Relaxed crystal structures

Ho2MgO4 (Fd-3m), relaxed in r2SCAN:
{"group": "Fd-3m", "origin": 2, "cell": {"a": 9.237}, "sites": [["Mg", "8a", 0.125, 0.125, 0.125], ["Ho", "16d", 0.5, 0.5, 0.5], ["O", "32e", 0.2557, 0.2557, 0.2557]]}

CaHo2O4 (Fd-3m), relaxed in r2SCAN:
{"group": "Fd-3m", "origin": 2, "cell": {"a": 9.547}, "sites": [["Ca", "8a", 0.125, 0.125, 0.125], ["Ho", "16d", 0.5, 0.5, 0.5], ["O", "32e", 0.2632, 0.2632, 0.2632]]}

Li3HoO3 (R-3c), relaxed in r2SCAN:
{"group": "R-3c", "cell": {"a": 8.744, "c": 6.473}, "sites": [["Ho", "6b", 0, 0, 0], ["Li", "18e", 0.7268, 0, 0.25], ["O", "18e", 0.1865, 0, 0.25]]}

K3HoO3 (C2/m), relaxed in r2SCAN:
{"group": "C2/m", "cell": {"a": 7.393, "b": 11.847, "c": 6.836, "beta": 97.3}, "sites": [["Ho", "4i", 0.1871, 0, 0.1437], ["K", "4g", 0, 0.2545, 0], ["K", "4h", 0, 0.2044, 0.5], ["K", "4i", 0.6373, 0, 0.3685], ["O", "8j", 0.3206, 0.143, 0.2671], ["O", "4i", 0.0987, 0, 0.8264]]}

K2Ho4O7 (R32), relaxed in r2SCAN:
{"group": "R32", "cell": {"a": 6.096, "c": 28.549}, "sites": [["O", "3a", 0, 0, 0], ["Ho", "6c", 0, 0, 0.0733], ["Ho", "6c", 0, 0, 0.1812], ["K", "6c", 0, 0, 0.4317], ["O", "18f", 0.3136, 0.0892, 0.1173]]}

Cs3HoO3 (C2/m), relaxed in r2SCAN:
{"group": "C2/m", "cell": {"a": 7.893, "b": 12.714, "c": 7.629, "beta": 101.17}, "sites": [["Ho", "4i", 0.1705, 0, 0.1524], ["Cs", "4g", 0, 0.2634, 0], ["Cs", "4h", 0, 0.2115, 0.5], ["Cs", "4i", 0.6436, 0, 0.3524], ["O", "8j", 0.2974, 0.1357, 0.2683], ["O", "4i", 0.1061, 0, 0.8623]]}

Ba3Ho4O9 (R32), relaxed in PBEsol:
{"group": "R32", "cell": {"a": 6.025, "c": 25.133}, "sites": [["Ba", "3a", 0, 0, 0], ["Ba", "6c", 0, 0, 0.4171], ["Ho", "6c", 0, 0, 0.1567], ["Ho", "6c", 0, 0, 0.2818], ["O", "9d", 0.5647, 0, 0], ["O", "18f", 0.0139, 0.4444, 0.4439]]}
